Relaxed structures: Im-3m Na(100) on Pm-3m ScPt3(100)

8 cells of Na(100) on 9 of ScPt3(100), with [011] along [010]; the film is strained by +0.7% and +0.7% in the plane and −0.4% along its normal. The learned potential PET-MAD placed the film on the substrate, for up to three pairs of terminations. DFT then relaxed up to 6 Å on each side of the interface, with the rest of the substrate held and the rest of the film rigid, and the same atoms of each slab alone.

The interface (Na48Pt81Sc27), relaxed in r2SCAN+rVV10:
156
Lattice="11.9203 0 0 0 11.9203 0 0 0 35.84" pbc="T T F"
Sc 0 -0.001 6.971
Sc 3.974 -0.001 6.971
Sc 7.947 -0.001 6.971
Pt 1.984 1.986 7.047
Pt 5.957 1.986 7.047
Pt 9.931 1.986 7.047
Sc 0 3.972 6.971
Sc 3.974 3.972 6.971
Sc 7.947 3.972 6.971
Pt 1.984 5.959 7.047
Pt 5.957 5.959 7.047
Pt 9.931 5.959 7.047
Sc 0 7.946 6.971
Sc 3.974 7.946 6.971
Sc 7.947 7.946 6.971
Pt 1.984 9.933 7.047
Pt 5.957 9.933 7.047
Pt 9.931 9.933 7.047
Pt 1.986 0.001 8.992
Pt 5.96 0.001 8.992
Pt 9.933 0.001 8.992
Pt 0.001 1.986 8.992
Pt 3.974 1.986 8.992
Pt 7.948 1.986 8.992
Pt 1.986 3.974 8.992
Pt 5.96 3.974 8.992
Pt 9.933 3.974 8.992
Pt 0.001 5.96 8.992
Pt 3.974 5.96 8.992
Pt 7.948 5.96 8.992
Pt 1.986 7.948 8.992
Pt 5.96 7.948 8.992
Pt 9.933 7.948 8.992
Pt 0.001 9.933 8.992
Pt 3.974 9.933 8.992
Pt 7.948 9.933 8.992
Pt 1.987 1.988 10.989
Pt 5.96 1.988 10.989
Pt 9.934 1.988 10.989
Sc 3.971 3.972 10.988
Sc 7.945 3.972 10.988
Sc 11.918 3.972 10.988
Pt 1.987 5.961 10.989
Pt 5.96 5.961 10.989
Pt 9.934 5.961 10.989
Sc 3.971 7.946 10.988
Sc 7.945 7.946 10.988
Sc 11.918 7.946 10.988
Pt 1.987 9.935 10.989
Pt 5.96 9.935 10.989
Pt 9.934 9.935 10.989
Sc 3.971 11.919 10.988
Sc 7.945 11.919 10.988
Sc 11.918 11.919 10.988
Pt 1.99 0 12.961
Pt 5.959 0 12.971
Pt 9.929 0.001 12.961
Pt -0.001 1.991 12.961
Pt 3.972 1.98 12.966
Pt 7.947 1.98 12.966
Pt 1.98 3.973 12.967
Pt 5.959 3.966 12.953
Pt 9.939 3.973 12.966
Pt -0.001 5.96 12.971
Pt 3.965 5.96 12.953
Pt 7.954 5.96 12.953
Pt 1.98 7.947 12.966
Pt 9.939 7.948 12.966
Pt 5.96 7.955 12.953
Pt -0.001 9.93 12.961
Pt 3.973 9.94 12.966
Pt 7.947 9.94 12.966
Sc -0.001 0.001 14.939
Pt 1.983 1.984 14.947
Pt 9.935 1.985 14.948
Sc 3.969 3.969 14.947
Sc 7.95 3.97 14.944
Pt 5.96 5.96 14.893
Sc 3.969 7.951 14.944
Sc 7.95 7.951 14.946
Pt 1.984 9.936 14.947
Pt 9.935 9.936 14.946
Sc 3.98 -0.001 14.99
Sc 7.94 0.001 14.99
Pt 5.959 1.977 14.96
Sc 11.919 3.981 14.991
Pt 1.976 5.96 14.961
Pt 9.943 5.961 14.96
Sc 0 7.94 14.989
Pt 5.96 9.944 14.961
Pt 5.96 4.004 16.832
Pt 4.004 5.962 16.833
Pt 7.915 5.96 16.832
Pt 5.958 7.915 16.833
Pt 1.963 0 16.872
Pt 5.959 0 16.94
Pt 9.956 0.001 16.875
Pt -0.001 1.965 16.876
Pt 3.964 2.004 16.887
Pt 7.953 2.009 16.887
Pt 2.004 3.963 16.886
Pt 9.911 3.967 16.887
Pt -0.001 5.962 16.94
Pt 2.009 7.955 16.887
Pt 9.916 7.957 16.887
Pt 3.965 9.911 16.887
Pt 7.957 9.916 16.886
Pt 0 9.958 16.871
Na 8.095 0.012 18.96
Na 5.944 2.335 19.046
Na 11.907 3.828 18.962
Na 2.332 5.936 19.039
Na 9.584 5.976 19.043
Na 0.02 8.106 18.96
Na 5.984 9.587 19.037
Na 3.817 11.899 18.962
Na 0.002 11.917 19.14
Na 5.96 5.957 19.154
Na 2.792 2.788 19.51
Na 9.079 2.841 19.52
Na 2.894 9.026 19.533
Na 9.125 9.121 19.514
Na 0.006 5.978 21.595
Na 5.955 11.882 21.595
Na 9.274 0.007 22.407
Na 11.914 2.65 22.411
Na 5.961 3.284 22.44
Na 3.332 5.909 22.425
Na 8.599 5.905 22.431
Na 5.972 8.55 22.416
Na -0.001 9.286 22.402
Na 2.638 11.917 22.407
Na 2.981 2.957 24.891
Na 8.941 2.957 24.891
Na 0.001 5.937 24.891
Na 5.961 5.937 24.891
Na 2.981 8.917 24.891
Na 8.941 8.917 24.891
Na 0.001 11.897 24.891
Na 5.961 11.897 24.891
Na 5.949 2.942 26.962
Na 11.909 2.942 26.962
Na 2.969 5.922 26.962
Na 8.929 5.922 26.962
Na 5.949 8.902 26.962
Na 11.909 8.902 26.962
Na 2.969 11.883 26.962
Na 8.929 11.883 26.962
Na 2.969 2.946 29.042
Na 8.929 2.946 29.042
Na 5.949 5.926 29.042
Na 11.909 5.926 29.042
Na 2.969 8.906 29.042
Na 8.929 8.906 29.042
Na 5.949 11.887 29.042
Na 11.909 11.887 29.042

The strained slab of Im-3m Na(100) alone (Na48), relaxed in r2SCAN+rVV10:
48
Lattice="11.9203 0 0 0 11.9203 0 0 0 24" pbc="T T F"
Na 0.001 2.959 6.574
Na 5.938 2.958 6.561
Na 2.962 5.934 6.576
Na 8.927 5.93 6.558
Na 5.937 8.912 6.566
Na 11.917 8.9 6.564
Na 2.969 11.899 6.566
Na 8.94 11.886 6.559
Na 8.922 2.949 8.719
Na 2.972 2.951 8.742
Na 5.947 5.931 8.731
Na 11.898 5.933 8.739
Na 2.961 8.92 8.735
Na 8.927 8.914 8.729
Na 5.954 11.896 8.727
Na 11.91 11.886 8.726
Na 11.901 2.945 10.857
Na 5.951 2.951 10.864
Na 2.965 5.933 10.855
Na 8.923 5.929 10.86
Na 5.947 8.912 10.857
Na 11.902 8.911 10.864
Na 2.968 11.893 10.861
Na 8.93 11.891 10.86
Na 2.966 2.949 13.043
Na 8.926 2.949 13.043
Na 5.946 5.929 13.043
Na 11.906 5.929 13.043
Na 2.966 8.909 13.043
Na 8.926 8.909 13.043
Na 5.946 11.889 13.043
Na 11.906 11.889 13.043
Na 5.934 2.934 15.114
Na 11.894 2.934 15.114
Na 2.954 5.914 15.114
Na 8.914 5.914 15.114
Na 5.934 8.894 15.114
Na 11.894 8.894 15.114
Na 2.954 11.874 15.114
Na 8.914 11.874 15.114
Na 2.954 2.938 17.194
Na 8.914 2.938 17.194
Na 5.934 5.918 17.194
Na 11.894 5.918 17.194
Na 2.954 8.898 17.194
Na 8.914 8.898 17.194
Na 5.934 11.878 17.194
Na 11.894 11.878 17.194

The interface (Na48Pt81Sc27), relaxed in r2SCAN+rVV10:
156
Lattice="11.9203 0 0 0 11.9203 0 0 0 35.84" pbc="T T F"
Pt 0 1.985 6.87
Pt 3.973 1.985 6.87
Pt 7.947 1.985 6.87
Pt 1.986 3.972 6.87
Pt 5.959 3.972 6.87
Pt 9.933 3.972 6.87
Pt 0 5.959 6.87
Pt 3.973 5.959 6.87
Pt 7.947 5.959 6.87
Pt 1.986 7.945 6.87
Pt 5.959 7.945 6.87
Pt 9.933 7.945 6.87
Pt 0 9.932 6.87
Pt 3.973 9.932 6.87
Pt 7.947 9.932 6.87
Pt 1.986 11.919 6.87
Pt 5.959 11.919 6.87
Pt 9.933 11.919 6.87
Sc 0.002 0 8.724
Sc 3.976 0 8.724
Sc 7.949 0 8.724
Sc 0.002 3.973 8.724
Sc 3.976 3.973 8.724
Sc 7.949 3.973 8.724
Sc 0.002 7.947 8.724
Sc 3.976 7.947 8.724
Sc 7.949 7.947 8.724
Pt 1.986 1.986 8.786
Pt 5.96 1.986 8.786
Pt 9.933 1.986 8.786
Pt 1.986 5.96 8.786
Pt 5.96 5.96 8.786
Pt 9.933 5.96 8.786
Pt 1.986 9.933 8.786
Pt 5.96 9.933 8.786
Pt 9.933 9.933 8.786
Pt 1.986 -0.001 10.749
Pt 5.96 -0.001 10.749
Pt 9.933 -0.001 10.749
Pt 0 1.986 10.749
Pt 3.973 1.986 10.749
Pt 7.947 1.986 10.749
Pt 1.986 3.973 10.749
Pt 5.96 3.973 10.749
Pt 9.933 3.973 10.749
Pt 0 5.959 10.749
Pt 3.973 5.959 10.749
Pt 7.947 5.959 10.749
Pt 1.986 7.946 10.749
Pt 5.96 7.946 10.749
Pt 9.933 7.946 10.749
Pt 0 9.933 10.749
Pt 3.973 9.933 10.749
Pt 7.947 9.933 10.749
Sc 7.951 0.005 12.716
Sc 11.914 0.003 12.716
Pt 1.979 1.985 12.712
Pt 5.965 1.985 12.713
Pt 9.932 1.986 12.727
Sc 3.973 3.977 12.706
Sc 7.951 3.967 12.715
Sc 11.914 3.968 12.716
Pt 1.987 5.96 12.718
Pt 5.96 5.96 12.717
Pt 9.934 5.953 12.713
Sc 0.006 7.946 12.706
Sc 3.973 7.946 12.717
Sc 7.943 7.946 12.707
Pt 1.987 9.932 12.719
Pt 5.959 9.932 12.717
Pt 9.934 9.939 12.713
Sc 3.973 11.914 12.706
Pt 9.93 0.007 14.73
Pt 3.968 1.985 14.674
Pt 7.952 1.987 14.732
Pt 11.91 1.986 14.728
Pt 1.984 3.976 14.7
Pt 5.959 3.977 14.699
Pt 9.929 3.965 14.731
Pt 0.006 5.961 14.702
Pt 3.973 5.959 14.713
Pt 7.945 5.958 14.699
Pt 1.988 7.946 14.717
Pt 5.962 7.947 14.712
Pt 9.939 7.947 14.676
Pt 0.006 9.931 14.703
Pt 3.974 9.933 14.716
Pt 7.945 9.935 14.7
Pt 1.985 11.915 14.702
Pt 5.959 11.914 14.7
Sc 7.976 7.947 16.547
Sc 3.969 0.018 16.556
Sc 0.02 3.997 16.564
Sc 3.968 3.951 16.552
Sc 7.913 4.002 16.581
Sc 3.976 7.945 16.578
Sc 11.909 7.946 16.565
Sc 0.022 11.895 16.564
Sc 7.915 11.894 16.578
Pt 2 1.986 16.734
Pt 5.928 1.986 16.712
Pt 9.937 5.982 16.723
Pt 9.936 9.912 16.726
Pt 9.925 1.988 16.842
Pt 2 5.962 16.796
Pt 5.955 5.971 16.775
Pt 1.998 9.927 16.797
Pt 5.958 9.92 16.788
Na 0.37 1.985 19.142
Na 9.902 4.413 19.141
Na 4.066 5.657 19.106
Na 1.773 7.937 19.113
Na 6.295 7.915 19.093
Na 4.042 10.207 19.106
Na 9.913 11.499 19.14
Na 7.409 1.997 19.154
Na 3.916 1.981 19.335
Na 9.956 7.948 19.336
Na 1.115 5.036 19.772
Na 1.102 10.841 19.783
Na 6.916 10.818 20.06
Na 6.923 5.047 20.24
Na 9.853 1.994 21.576
Na 4.084 7.93 21.752
Na 1.249 1.971 22.6
Na 6.618 1.956 22.644
Na 3.902 4.592 22.596
Na 10.064 5.266 22.619
Na 0.723 7.948 22.584
Na 7.404 7.968 22.616
Na 10.048 10.634 22.61
Na 3.921 11.275 22.588
Na 4.003 1.981 25.056
Na 9.963 1.981 25.056
Na 1.022 4.961 25.056
Na 6.983 4.961 25.056
Na 4.003 7.941 25.056
Na 9.963 7.941 25.056
Na 1.022 10.921 25.056
Na 6.983 10.921 25.056
Na 1.01 1.966 27.128
Na 6.971 1.966 27.128
Na 3.991 4.946 27.128
Na 9.951 4.946 27.128
Na 1.01 7.926 27.128
Na 6.971 7.926 27.128
Na 3.991 10.907 27.128
Na 9.951 10.907 27.128
Na 3.991 1.97 29.207
Na 9.951 1.97 29.207
Na 1.011 4.95 29.207
Na 6.971 4.95 29.207
Na 3.991 7.931 29.207
Na 9.951 7.931 29.207
Na 1.011 10.911 29.207
Na 6.971 10.911 29.207
